Relaxed point defects in NaGaMg6S8 (Fm-3m)

Each is one defect in a periodic cell, named by the atoms that it adds and removes. Nearby atoms may have rearranged, and its site needn't be the most stable one. Unless it was free, the lattice is the bulk crystal's, which may come from another functional.

Ga in place of one S atom (Ga5Mg24Na4S31, charge -3), loosely relaxed in r2SCAN:
64
Lattice="0 10.4411 0 -10.4411 0 0 0 0 10.4411" pbc="T T T"
Mg -7.802 2.556 0.001
S -5.129 2.649 0.013
Mg -2.635 2.607 0.004
Na -5.251 5.209 0.009
S -2.463 5.211 0.006
S -5.144 7.758 0.002
S -2.809 10.43 0.006
Ga -5.424 0.032 0.051
Mg -7.792 0.016 2.533
S -0.01 5.223 2.484
Mg -2.622 0 2.612
Mg -10.4 2.605 2.593
Mg -5.22 2.584 2.589
S -2.583 2.615 2.634
Mg -7.816 5.233 2.624
Mg -2.599 5.215 2.615
Mg -10.394 7.841 2.596
S -2.578 7.819 2.619
Mg -5.215 7.865 2.566
S -5.126 0.007 2.663
S -7.82 2.722 2.716
S -7.813 7.756 2.686
S -0.009 0.004 2.777
S -5.178 5.222 2.773
S -8.004 0.001 5.215
Ga -0.032 0.003 5.209
S -0.011 2.502 5.211
Mg -7.821 2.633 5.223
Mg -2.603 2.608 5.223
S -5.186 2.775 5.226
Na -10.423 5.222 5.201
S -7.692 5.227 5.213
Ga -5.215 5.225 5.224
S -2.716 5.223 5.223
S -5.18 7.669 5.223
Mg -7.818 7.815 5.208
Mg -2.604 7.832 5.222
S -0.011 7.941 5.211
Na -5.257 10.439 5.224
S -2.483 10.438 5.231
S -7.83 2.708 7.739
S -5.194 5.215 7.673
S -7.831 7.729 7.719
S -0.058 10.437 7.653
Mg -2.657 0 7.829
Mg -10.415 2.6 7.829
S -2.598 2.626 7.813
Mg -7.827 5.221 7.801
Mg -2.614 5.224 7.833
Mg -10.409 7.832 7.833
S -2.585 7.82 7.815
S -5.147 10.437 7.783
Mg -7.819 0 7.876
Mg -5.231 2.56 7.869
S -0.027 5.213 7.934
Mg -5.228 7.875 7.884
Ga -7.794 0.019 10.421
S -0.077 2.77 10.43
S -8.002 5.21 10.435
Ga -0.025 5.222 10.427
S -0.027 7.664 10.439
Mg -2.648 7.825 10.435
Mg -7.803 7.91 10.418
Na -0.026 10.436 10.424

Ga in place of one S atom (Ga5Mg24Na4S31, charge +2, atomic moments summing to 0.6 μB), relaxed in r2SCAN:
64
Lattice="0 10.4411 0 -10.4411 0 0 0 0 10.4411" pbc="T T T"
S -2.599 0.024 0.019
S -5.183 2.648 0.035
Na -5.234 5.297 0.003
Ga -4.741 0.462 0.46
S -10.434 5.21 2.441
S -7.816 2.515 2.515
S -7.85 7.882 2.542
S -5.186 0.038 2.648
S -2.616 2.604 2.605
Mg -0.013 2.602 2.603
Mg -7.844 5.199 2.608
Mg -2.62 5.221 2.62
Mg -5.241 7.814 2.61
S -2.647 7.84 2.58
Mg -0.037 7.82 2.6
Mg -5.215 2.703 2.702
S -10.418 10.432 2.706
Mg -7.831 10.42 2.732
Mg -2.513 10.432 2.701
S -5.251 5.238 2.754
S -10.432 2.442 5.209
Mg -7.844 2.609 5.2
Mg -2.618 2.621 5.219
S -5.251 2.755 5.237
S -7.733 5.192 5.19
Ga -5.236 5.231 5.229
S -2.766 5.225 5.223
Na -0.029 5.202 5.202
S -5.264 7.694 5.204
Mg -7.869 7.784 5.191
Mg -2.645 7.819 5.214
S -0.027 7.968 5.202
S -7.975 10.424 5.158
S -2.479 10.437 5.239
Ga -0.036 10.422 5.196
Na -5.211 0.009 5.293
Mg -7.969 10.437 7.55
S -5.265 5.205 7.691
S -0.028 10.425 7.704
Mg -5.243 2.609 7.815
S -2.648 2.58 7.839
Mg -0.035 2.599 7.82
Mg -7.869 5.191 7.782
Mg -2.646 5.215 7.818
S -7.879 7.817 7.819
Mg -5.249 7.786 7.784
S -2.661 7.849 7.847
Mg -0.048 7.809 7.809
Mg -2.624 10.432 7.826
S -7.85 2.547 7.878
S -5.38 10.416 7.944
S -0.028 5.201 7.969
Ga -6.696 9.917 9.928
S -10.418 2.703 10.433
Mg -7.829 2.73 10.419
Mg -2.516 2.703 10.431
S -7.982 5.156 10.421
S -2.49 5.241 10.439
Ga -0.043 5.2 10.423
Mg -7.976 7.549 10.435
S -0.031 7.7 10.423
Mg -2.626 7.827 10.432
S -5.369 7.942 10.42
Na -10.244 10.413 10.417

Ga in place of one S atom (Ga5Mg24Na4S31, charge +4, atomic moments summing to 0.5 μB), relaxed in r2SCAN:
64
Lattice="0 10.4411 0 -10.4411 0 0 0 0 10.4411" pbc="T T T"
Ga -5.091 0.013 0.011
S -2.742 0.03 0.027
S -2.409 5.184 0.031
Ga -10.429 5.35 0.011
S -10.412 7.7 0.027
S -5.258 8.033 0.031
S -7.776 0.072 0.063
S -5.209 2.486 0.068
S -10.37 2.665 0.064
S -7.955 5.232 0.068
Ga -9.028 1.414 1.383
S -5.224 0.068 2.483
S -10.373 5.218 2.483
Mg -5.057 2.639 2.637
S -2.647 2.606 2.612
Mg -2.647 5.271 2.618
Mg -7.803 5.384 2.636
S -7.835 7.794 2.612
Mg -5.17 7.794 2.618
Mg -0.003 7.788 2.62
S -2.584 7.857 2.599
Mg -2.654 10.438 2.62
S -10.345 0.096 2.662
S -5.27 5.171 2.734
Mg -0.331 2.858 2.878
Mg -7.583 10.11 2.878
S -2.408 0.03 5.184
S -7.961 0.069 5.234
S -10.372 2.48 5.234
S -5.27 2.731 5.169
S -7.71 5.171 5.169
Ga -5.209 5.232 5.229
S -2.752 5.21 5.205
S -5.231 7.689 5.205
Mg -2.61 7.831 5.231
S -10.412 8.033 5.184
Mg -2.651 2.62 5.274
Na -0.022 5.28 5.283
Mg -7.821 7.79 5.274
Na -5.161 10.42 5.283
Ga -10.428 0.013 5.372
Mg -7.802 2.639 5.384
S -10.419 0.022 7.715
S -5.234 5.207 7.687
Mg -7.822 0.001 7.799
S -7.828 2.613 7.792
Mg -5.164 2.62 7.786
Mg 0.001 2.62 7.799
Mg -2.61 5.233 7.831
Mg -7.821 5.277 7.786
Mg -5.208 7.832 7.831
S -2.6 7.841 7.843
Mg -0.003 7.821 7.824
Mg -2.62 10.438 7.824
S -2.584 2.609 7.854
S -7.832 7.857 7.854
S -5.254 0.034 8.03
S -10.408 5.187 8.03
Mg -7.552 2.889 10.101
Na -0.184 10.257 10.283
Mg -2.642 2.62 10.438
Na -5.153 5.288 10.422
Mg -7.821 7.799 10.438
Mg -2.621 7.821 10.435

Ga in place of one S atom (Ga5Mg24Na4S31, charge -2, atomic moments summing to 0.5 μB), loosely relaxed in r2SCAN:
64
Lattice="0 10.4411 0 -10.4411 0 0 0 0 10.4411" pbc="T T T"
Na -5.241 5.212 0.004
S -2.47 5.218 0.005
S -0.015 7.678 0.014
S -5.161 7.78 0.009
Mg -2.638 7.818 0.006
Ga -5.31 10.438 0.016
S -2.805 10.435 0.007
Mg -7.805 7.828 0.092
S -0.005 5.208 2.48
Mg -10.421 2.591 2.587
S -7.833 2.635 2.624
Mg -5.224 2.568 2.572
S -2.593 2.608 2.613
Mg -7.821 5.192 2.63
Mg -2.607 5.209 2.614
Mg -10.416 7.826 2.615
Mg -5.213 7.848 2.592
S -2.59 7.815 2.624
Mg -7.804 10.348 2.608
Mg -2.635 10.435 2.624
S -7.821 7.726 2.712
S -5.158 10.433 2.659
S -5.194 5.209 2.767
S -0.015 10.426 2.757
S -8.001 0.006 5.222
Ga -0.035 0.002 5.208
S -0.011 2.492 5.205
Mg -7.826 2.641 5.179
Mg -2.613 2.611 5.21
S -5.204 2.764 5.212
Na -10.416 5.224 5.21
S -7.702 5.226 5.213
Ga -5.214 5.219 5.221
S -2.712 5.222 5.221
S -5.196 7.673 5.232
Mg -7.823 7.81 5.248
Mg -2.608 7.828 5.231
S -0.007 7.954 5.231
Na -5.241 10.435 5.228
S -2.469 10.438 5.223
S -0.047 0.017 7.67
S -7.837 2.727 7.713
S -5.203 5.229 7.675
S -5.154 0.008 7.796
Mg -2.642 0.006 7.819
Mg -7.807 0.106 7.812
Mg -10.435 2.618 7.823
S -2.606 2.629 7.809
Mg -2.613 5.229 7.831
Mg -7.825 5.259 7.798
S -7.834 7.812 7.805
S -2.595 7.826 7.832
Mg -10.423 7.854 7.849
Mg -5.224 2.589 7.85
S -0.011 5.237 7.946
Mg -5.226 7.875 7.877
Mg -7.806 2.627 10.332
Ga -7.703 0.011 10.424
Na -0.016 0.002 10.424
S -5.153 2.644 10.435
Mg -2.638 2.622 10.433
S -0.045 2.763 10.425
S -8.004 5.217 10.435
Ga -0.037 5.227 10.433

Ga in place of one Mg atom (Ga5Mg23Na4S32, charge -1), relaxed in r2SCAN:
64
Lattice="0 10.4411 0 -10.4411 0 0 0 0 10.4411" pbc="T T T"
Na -0.004 0.036 0.029
Mg -7.843 2.612 0.006
Mg -2.61 2.612 0.004
Mg -7.835 7.831 0.001
Mg -2.609 7.83 0
S -0.009 5.352 2.453
S -5.222 10.412 2.457
Mg -7.837 0.006 2.608
Mg -2.605 0.009 2.603
S -7.693 2.606 2.609
Mg -5.22 2.609 2.603
S -2.747 2.615 2.604
Ga 0 2.61 2.604
Mg -7.843 5.21 2.603
Mg -2.608 5.215 2.599
S -7.806 7.827 2.609
Mg -5.22 7.831 2.605
S -2.635 7.835 2.605
Mg -0.001 7.829 2.602
S -5.225 5.249 2.743
S -10.438 10.307 2.76
Ga -10.435 -0.001 5.219
Na -5.211 0.014 5.189
Mg -7.839 2.607 5.21
Mg -2.605 2.608 5.208
S -5.223 2.752 5.241
S -7.694 5.221 5.218
Ga -5.221 5.219 5.212
S -2.747 5.223 5.212
Na -0.002 5.189 5.187
S -5.222 7.701 5.225
Mg -7.834 7.83 5.215
Mg -2.608 7.83 5.213
S -0.001 7.952 5.242
S -7.951 10.433 5.222
S -2.479 10.434 5.216
S -10.438 2.458 5.345
S -5.226 5.232 7.691
S -0.001 10.412 7.706
Mg -7.834 -0.001 7.826
Mg -2.607 0.005 7.821
Mg -10.439 2.609 7.823
S -7.804 2.605 7.831
Mg -5.218 2.612 7.823
S -2.631 2.613 7.826
Mg -7.837 5.214 7.826
Mg -2.613 5.218 7.821
S -7.825 7.828 7.828
Mg -5.223 7.831 7.825
S -2.619 7.832 7.829
Mg -0.001 7.831 7.823
S -0.004 5.249 7.949
S -5.221 10.433 7.95
S -0.011 2.765 10.301
S -5.227 2.465 10.404
S -7.967 5.227 10.429
Na -5.241 5.205 10.433
S -2.493 5.226 10.424
Ga -0.009 5.224 10.435
S -0.001 7.711 10.401
S -5.222 7.958 10.424
S -7.696 10.439 10.435
Ga -5.223 10.439 10.432
S -2.749 10.439 10.428

Mg in place of one Na atom (Ga8Mg49Na7S64, charge +1), relaxed in r2SCAN:
128
Lattice="-10.4411 0 10.4411 0 10.4411 10.4411 -10.4411 10.4411 0" pbc="T T T"
Mg 0 0 -0.001
Mg -2.599 2.599 0
Na -5.22 5.22 0
Mg -7.842 7.841 -0.001
Mg -2.599 -0.001 2.6
Mg -5.219 2.613 2.613
S -2.612 2.612 2.611
Mg 0 2.599 2.599
Mg -7.827 5.222 2.614
Mg -2.613 5.218 2.613
Mg -10.442 7.841 2.599
S -7.83 7.83 2.611
Mg -5.223 7.827 2.614
S -10.442 10.441 2.615
Mg -7.842 10.441 2.599
S -5.221 5.22 2.745
Na -5.22 0 5.22
Mg -7.828 2.613 5.222
Mg -2.613 2.613 5.218
S -5.22 2.744 5.221
Na -10.441 5.22 5.22
S -7.697 5.22 5.22
Ga -5.22 5.22 5.22
S -2.744 5.22 5.221
Na 0 5.22 5.22
S -5.22 7.697 5.22
Mg -7.827 7.827 5.218
Mg -2.614 7.827 5.222
S -10.44 7.987 5.209
S -12.894 10.441 5.208
S -7.987 10.44 5.209
Na -5.22 10.441 5.22
S -10.441 12.894 5.209
Ga -10.441 10.441 5.296
S -5.22 5.219 7.696
S -10.439 10.441 7.72
Mg -7.841 0 7.842
Mg -10.441 2.599 7.842
S -7.829 2.612 7.828
Mg -5.222 2.613 7.828
Mg -7.827 5.218 7.828
Mg -2.614 5.221 7.827
S -13.048 7.836 7.834
Mg -10.441 7.829 7.829
S -7.835 7.833 7.835
Mg -5.219 7.827 7.827
S -2.612 7.829 7.829
Mg 0 7.841 7.842
Mg -13.052 10.441 7.83
Mg -7.829 10.441 7.829
Mg -2.599 10.441 7.842
S -13.048 13.046 7.834
S -7.835 13.049 7.834
Mg -10.441 13.052 7.83
S -10.442 5.208 7.988
S -15.674 10.441 7.988
S -5.209 10.441 7.988
S -10.442 15.673 7.988
S -10.44 2.615 10.441
Mg -7.842 2.599 10.44
S -12.895 5.208 10.44
S -7.987 5.208 10.443
Na -5.22 5.22 10.441
Ga -10.441 5.297 10.441
S -10.441 7.721 10.441
Mg -13.053 7.829 10.44
Mg -7.829 7.829 10.441
Mg -2.599 7.841 10.441
S -15.673 7.987 10.441
S -5.208 7.987 10.441
S -18.266 10.441 10.439
Ga -15.586 10.441 10.441
S -13.162 10.441 10.443
Na -10.441 10.441 10.441
S -7.721 10.441 10.439
Ga -5.297 10.441 10.441
S -2.616 10.44 10.443
S -15.673 12.894 10.441
S -5.208 12.895 10.441
Mg -13.053 13.052 10.44
Mg -7.829 13.052 10.441
S -10.441 13.161 10.442
Ga -10.441 15.586 10.441
S -12.895 15.673 10.44
S -7.987 15.673 10.443
S -10.441 18.266 10.441
S -10.439 5.208 12.894
S -15.673 10.441 12.894
S -5.208 10.441 12.894
S -10.439 15.673 12.894
S -13.047 7.833 13.047
S -7.835 7.836 13.047
S -13.048 13.048 13.047
S -7.835 13.046 13.047
Mg -10.441 7.829 13.053
Mg -13.053 10.441 13.053
Mg -7.83 10.441 13.053
S -18.27 13.052 13.052
Mg -15.664 13.054 13.055
Mg -10.441 13.052 13.053
Mg -18.268 15.66 13.055
Mg -13.054 15.664 13.054
Mg -15.66 18.269 13.054
S -13.053 18.269 13.053
S -10.443 10.441 13.162
S -15.662 15.662 13.186
Ga -10.442 10.441 15.586
S -10.441 7.987 15.674
S -12.895 10.441 15.673
S -7.988 10.44 15.674
S -10.441 12.895 15.674
Mg -18.268 13.054 15.659
Mg -13.055 13.055 15.663
S -15.662 13.184 15.662
S -18.138 15.661 15.661
Ga -15.662 15.661 15.661
S -13.185 15.662 15.663
S -15.661 18.138 15.661
Mg -18.268 18.268 15.663
Mg -13.054 18.268 15.659
S -15.661 15.661 18.137
S -10.439 10.441 18.265
Mg -15.659 13.054 18.268
S -13.053 13.052 18.27
Mg -18.269 15.664 18.269
Mg -13.055 15.66 18.268
S -18.27 18.269 18.27
Mg -15.663 18.268 18.269

Mg in place of one Ga atom (Ga7Mg49Na8S64, charge -1), relaxed in r2SCAN:
128
Lattice="-10.4411 0 10.4411 0 10.4411 10.4411 -10.4411 10.4411 0" pbc="T T T"
Na 0 0 0
Na -5.22 5.22 0.014
S -2.611 2.613 2.61
S -7.829 7.83 2.611
S -5.222 5.221 2.749
S -10.442 10.442 2.742
Na -5.22 0.014 5.22
S -5.221 2.749 5.22
Na -10.427 5.22 5.22
S -7.692 5.221 5.219
Ga -5.22 5.221 5.22
S -2.749 5.221 5.221
Na -0.014 5.22 5.22
S -5.221 7.692 5.22
Mg -7.837 7.838 5.22
S -10.44 7.974 5.22
S -12.908 10.443 5.219
Ga -10.441 10.441 5.22
S -7.974 10.44 5.221
Na -5.22 10.427 5.22
S -10.442 12.908 5.22
Mg -13.045 13.045 5.22
S -5.22 5.221 7.691
S -10.441 10.441 7.699
S -7.83 2.613 7.829
Mg -7.838 5.22 7.837
S -13.047 7.836 7.835
Mg -10.446 7.83 7.829
S -7.83 7.828 7.83
Mg -5.22 7.838 7.837
S -2.612 7.831 7.829
Mg -13.053 10.437 7.829
Mg -7.83 10.445 7.829
Mg -15.662 13.045 7.837
S -7.836 13.047 7.835
S -13.053 13.052 7.829
Mg -10.437 13.053 7.829
Mg -13.045 15.662 7.837
S -10.441 5.221 7.974
S -15.663 10.442 7.974
S -5.222 10.441 7.974
S -10.443 15.662 7.974
S -10.441 2.742 10.441
S -12.908 5.221 10.441
Ga -10.441 5.221 10.441
S -7.974 5.221 10.44
Na -5.22 5.22 10.427
S -10.441 7.7 10.441
Mg -13.053 7.83 10.437
Mg -7.829 7.829 10.446
S -15.662 7.974 10.441
S -5.22 7.974 10.44
S -18.14 10.442 10.44
Ga -15.661 10.441 10.441
S -13.183 10.441 10.442
Na -10.441 10.441 10.441
S -7.699 10.441 10.44
Ga -5.22 10.441 10.441
S -2.741 10.442 10.441
S -15.662 12.908 10.44
S -5.221 12.908 10.442
Mg -18.271 13.053 10.445
Mg -13.053 13.053 10.445
Mg -7.83 13.053 10.437
S -10.441 13.183 10.441
S -12.908 15.662 10.439
Ga -10.441 15.662 10.441
S -7.974 15.662 10.442
S -10.441 18.141 10.441
Mg -13.053 18.271 10.445
S -10.441 5.221 12.908
S -15.661 10.441 12.907
S -5.219 10.443 12.908
S -10.439 15.662 12.907
Mg -13.045 5.221 13.044
Mg -15.661 7.838 13.044
S -7.836 7.836 13.047
S -18.276 13.045 13.046
S -13.046 13.046 13.045
Mg -5.22 13.045 13.045
Mg -7.838 15.662 13.044
S -13.046 18.277 13.046
S -13.052 7.828 13.052
Mg -10.437 7.83 13.052
Mg -18.27 10.446 13.052
Mg -13.052 10.445 13.052
Mg -7.829 10.436 13.053
Mg -20.877 13.053 13.052
Mg -15.661 13.081 13.08
Mg -10.445 13.053 13.052
S -7.829 13.052 13.053
Mg -18.243 15.661 13.08
S -15.662 15.663 13.098
Mg -13.081 15.661 13.081
Mg -15.661 18.243 13.08
Mg -10.445 18.271 13.052
Mg -13.053 20.878 13.052
S -10.441 10.441 13.183
Mg -13.045 7.838 15.661
S -10.442 7.974 15.662
S -12.908 10.441 15.66
Ga -10.441 10.441 15.661
S -7.974 10.442 15.662
S -10.44 12.908 15.661
Mg -7.838 13.045 15.662
Mg -18.243 13.081 15.661
S -15.662 13.098 15.662
Mg -13.081 13.081 15.661
S -18.225 15.662 15.661
Mg -15.661 15.661 15.661
S -13.098 15.663 15.662
Mg -18.243 18.243 15.663
S -15.661 18.225 15.661
Mg -13.081 18.243 15.661
S -10.441 10.442 18.139
Mg -15.661 13.081 18.243
Mg -18.242 15.663 18.242
S -15.662 15.662 18.225
Mg -13.081 15.661 18.242
Mg -15.662 18.243 18.242
Mg -13.053 10.446 18.27
S -13.046 13.046 18.276
Mg -10.445 13.053 18.27
Mg -20.878 18.271 18.27
S -18.278 18.278 18.278
Mg -18.271 20.879 18.27
Mg -13.053 13.053 20.877
Mg -18.271 18.271 20.878
